Relaxed crystal structures

Y16Hf15AsO56 (R-3m), relaxed in r2SCAN:
{"group": "R-3m", "cell": {"a": 14.764, "c": 18.078}, "sites": [["Y", "3a", 0, 0, 0], ["Y", "9e", 0.5, 0, 0], ["Y", "18g", 0.2487, 0, 0.5], ["Y", "18h", 0.0835, 0.9165, 0.1667], ["Hf", "9d", 0.5, 0, 0.5], ["Hf", "18f", 0.2502, 0, 0], ["Hf", "18h", 0.0826, 0.9174, 0.6661], ["As", "3b", 0, 0, 0.5], ["O", "6c", 0, 0, 0.125], ["O", "18h", 0.0679, 0.9321, 0.5532], ["O", "18h", 0.0717, 0.9283, 0.3031], ["O", "18h", 0.0957, 0.9043, 0.0289], ["O", "18h", 0.0956, 0.9044, 0.7789], ["O", "18h", 0.1664, 0.8336, 0.4585], ["O", "36i", 0.0243, 0.2619, 0.8872], ["O", "36i", 0.0247, 0.2618, 0.636]]}

Y16Hf15SbO56 (R-3m), relaxed in r2SCAN:
{"group": "R-3m", "cell": {"a": 14.766, "c": 18.094}, "sites": [["Y", "3a", 0, 0, 0], ["Y", "9e", 0.5, 0, 0], ["Y", "18g", 0.2542, 0, 0.5], ["Y", "18h", 0.0832, 0.9168, 0.1663], ["Hf", "9d", 0.5, 0, 0.5], ["Hf", "18f", 0.2497, 0, 0], ["Hf", "18h", 0.0834, 0.9166, 0.6682], ["Sb", "3b", 0, 0, 0.5], ["O", "6c", 0, 0, 0.1249], ["O", "18h", 0.0666, 0.9334, 0.5551], ["O", "18h", 0.0719, 0.9281, 0.3026], ["O", "18h", 0.0949, 0.9051, 0.0302], ["O", "18h", 0.0947, 0.9053, 0.7807], ["O", "18h", 0.1663, 0.8337, 0.4589], ["O", "36i", 0.0232, 0.2622, 0.8865], ["O", "36i", 0.0244, 0.2617, 0.6355]]}

Y16RhHf15O56 (R-3m), relaxed in r2SCAN:
{"group": "R-3m", "cell": {"a": 14.773, "c": 18.046}, "sites": [["Y", "3a", 0, 0, 0], ["Y", "9e", 0.5, 0, 0], ["Y", "18g", 0.2487, 0, 0.5], ["Y", "18h", 0.0835, 0.9165, 0.1667], ["Rh", "3b", 0, 0, 0.5], ["Hf", "9d", 0.5, 0, 0.5], ["Hf", "18f", 0.25, 0, 0], ["Hf", "18h", 0.0825, 0.9175, 0.6654], ["O", "6c", 0, 0, 0.1252], ["O", "18h", 0.0692, 0.9308, 0.5517], ["O", "18h", 0.0716, 0.9284, 0.3041], ["O", "18h", 0.0956, 0.9044, 0.029], ["O", "18h", 0.0958, 0.9042, 0.7782], ["O", "18h", 0.1667, 0.8333, 0.2083], ["O", "36i", 0.0243, 0.2614, 0.8871], ["O", "36i", 0.025, 0.262, 0.6358]]}

Y16Hf15AsO56 (R-3m), relaxed in PBEsol:
{"group": "R-3m", "cell": {"a": 14.692, "c": 17.996}, "sites": [["Y", "3a", 0, 0, 0], ["Y", "9e", 0.5, 0, 0], ["Y", "18g", 0.2491, 0, 0.5], ["Y", "18h", 0.0834, 0.9166, 0.1668], ["Hf", "9d", 0.5, 0, 0.5], ["Hf", "18f", 0.2502, 0, 0], ["Hf", "18h", 0.0826, 0.9174, 0.6661], ["As", "3b", 0, 0, 0.5], ["O", "6c", 0, 0, 0.125], ["O", "18h", 0.0681, 0.9319, 0.5531], ["O", "18h", 0.0722, 0.9278, 0.3025], ["O", "18h", 0.0953, 0.9047, 0.0294], ["O", "18h", 0.0952, 0.9048, 0.7794], ["O", "18h", 0.1663, 0.8337, 0.4585], ["O", "36i", 0.0234, 0.2616, 0.8868], ["O", "36i", 0.024, 0.2614, 0.6357]]}

Y2Hf2O7 (Fd-3m), relaxed in HSE06:
{"group": "Fd-3m", "origin": 2, "cell": {"a": 10.451}, "sites": [["Y", "16c", 0, 0, 0], ["Hf", "16d", 0.5, 0.5, 0.5], ["O", "8a", 0.125, 0.125, 0.125], ["O", "48f", 0.4116, 0.125, 0.125]]}

Y16Hf15SiO56 (R-3m), relaxed in r2SCAN:
{"group": "R-3m", "cell": {"a": 14.73, "c": 17.999}, "sites": [["Y", "3a", 0, 0, 0], ["Y", "9e", 0.5, 0, 0], ["Y", "18g", 0.2491, 0, 0.5], ["Y", "18h", 0.0833, 0.9167, 0.168], ["Hf", "9d", 0.5, 0, 0.5], ["Hf", "18f", 0.2503, 0, 0], ["Hf", "18h", 0.0815, 0.9185, 0.6636], ["Si", "3b", 0, 0, 0.5], ["O", "6c", 0, 0, 0.1252], ["O", "18h", 0.0601, 0.9399, 0.554], ["O", "18h", 0.0728, 0.9272, 0.302], ["O", "18h", 0.096, 0.904, 0.0279], ["O", "18h", 0.0957, 0.9043, 0.7779], ["O", "18h", 0.1657, 0.8343, 0.4592], ["O", "36i", 0.0237, 0.2615, 0.8868], ["O", "36i", 0.0251, 0.2614, 0.6341]]}

Y16Hf15GeO56 (R-3m), relaxed in r2SCAN:
{"group": "R-3m", "cell": {"a": 14.746, "c": 18.05}, "sites": [["Y", "3a", 0, 0, 0], ["Y", "9e", 0.5, 0, 0], ["Y", "18g", 0.2485, 0, 0.5], ["Y", "18h", 0.0834, 0.9166, 0.1672], ["Hf", "9d", 0.5, 0, 0.5], ["Hf", "18f", 0.2502, 0, 0], ["Hf", "18h", 0.0821, 0.9179, 0.6653], ["Ge", "3b", 0, 0, 0.5], ["O", "6c", 0, 0, 0.125], ["O", "18h", 0.0641, 0.9359, 0.554], ["O", "18h", 0.0723, 0.9277, 0.3023], ["O", "18h", 0.0958, 0.9042, 0.0285], ["O", "18h", 0.0956, 0.9044, 0.7787], ["O", "18h", 0.1659, 0.8341, 0.4589], ["O", "36i", 0.024, 0.2619, 0.8871], ["O", "36i", 0.025, 0.2616, 0.6352]]}

Y16Hf15TiO56 (R-3m), relaxed in r2SCAN:
{"group": "R-3m", "cell": {"a": 14.757, "c": 18.074}, "sites": [["Y", "3a", 0, 0, 0], ["Y", "9e", 0.5, 0, 0], ["Y", "18g", 0.2484, 0, 0.5], ["Y", "18h", 0.0835, 0.9165, 0.1668], ["Hf", "9d", 0.5, 0, 0.5], ["Hf", "18f", 0.2502, 0, 0], ["Hf", "18h", 0.0825, 0.9175, 0.6659], ["Ti", "3b", 0, 0, 0.5], ["O", "6c", 0, 0, 0.125], ["O", "18h", 0.0668, 0.9332, 0.554], ["O", "18h", 0.0719, 0.9281, 0.3028], ["O", "18h", 0.0957, 0.9043, 0.0288], ["O", "18h", 0.0957, 0.9043, 0.7789], ["O", "18h", 0.1661, 0.8339, 0.4587], ["O", "36i", 0.0241, 0.2618, 0.8871], ["O", "36i", 0.0247, 0.2617, 0.6359]]}

Y16Hf15MoO56 (R-3m), relaxed in r2SCAN:
{"group": "R-3m", "cell": {"a": 14.785, "c": 18.057}, "sites": [["Y", "3a", 0, 0, 0], ["Y", "9e", 0.5, 0, 0], ["Y", "18g", 0.2498, 0, 0.5], ["Y", "18h", 0.0834, 0.9166, 0.1668], ["Hf", "9d", 0.5, 0, 0.5], ["Hf", "18f", 0.25, 0, 0], ["Hf", "18h", 0.0828, 0.9172, 0.6655], ["Mo", "3b", 0, 0, 0.5], ["O", "6c", 0, 0, 0.1253], ["O", "18h", 0.0705, 0.9295, 0.5518], ["O", "18h", 0.0713, 0.9287, 0.3043], ["O", "18h", 0.0956, 0.9044, 0.0291], ["O", "18h", 0.0958, 0.9042, 0.7784], ["O", "18h", 0.1665, 0.8335, 0.2083], ["O", "36i", 0.0243, 0.2616, 0.887], ["O", "36i", 0.0247, 0.2621, 0.6363]]}

Y16Hf15ZrO56 (R-3m), relaxed in r2SCAN:
{"group": "R-3m", "cell": {"a": 14.794, "c": 18.112}, "sites": [["Y", "3a", 0, 0, 0], ["Y", "9e", 0.5, 0, 0], ["Y", "18g", 0.25, 0, 0.5], ["Y", "18h", 0.0834, 0.9166, 0.1666], ["Hf", "9d", 0.5, 0, 0.5], ["Hf", "18f", 0.25, 0, 0], ["Hf", "18h", 0.0834, 0.9166, 0.6667], ["Zr", "3b", 0, 0, 0.5], ["O", "6c", 0, 0, 0.125], ["O", "18h", 0.071, 0.929, 0.3043], ["O", "18h", 0.0718, 0.9282, 0.5536], ["O", "18h", 0.0955, 0.9045, 0.0295], ["O", "18h", 0.0956, 0.9044, 0.7793], ["O", "18h", 0.1665, 0.8335, 0.2084], ["O", "36i", 0.0244, 0.2623, 0.6373], ["O", "36i", 0.0245, 0.2621, 0.8872]]}

Y16BiHf15O56 (R-3m), relaxed in r2SCAN:
{"group": "R-3m", "cell": {"a": 14.838, "c": 18.115}, "sites": [["Y", "3a", 0, 0, 0], ["Y", "9e", 0.5, 0, 0], ["Y", "18g", 0.2517, 0, 0.5], ["Y", "18h", 0.0833, 0.9167, 0.1657], ["Bi", "3b", 0, 0, 0.5], ["Hf", "9d", 0.5, 0, 0.5], ["Hf", "18f", 0.2497, 0, 0], ["Hf", "18h", 0.084, 0.916, 0.6667], ["O", "6c", 0, 0, 0.1251], ["O", "18h", 0.07, 0.93, 0.3077], ["O", "18h", 0.0775, 0.9225, 0.5515], ["O", "18h", 0.0952, 0.9048, 0.0303], ["O", "18h", 0.0956, 0.9044, 0.7791], ["O", "18h", 0.1653, 0.8347, 0.2091], ["O", "36i", 0.025, 0.262, 0.8873], ["O", "36i", 0.0246, 0.2632, 0.6384]]}
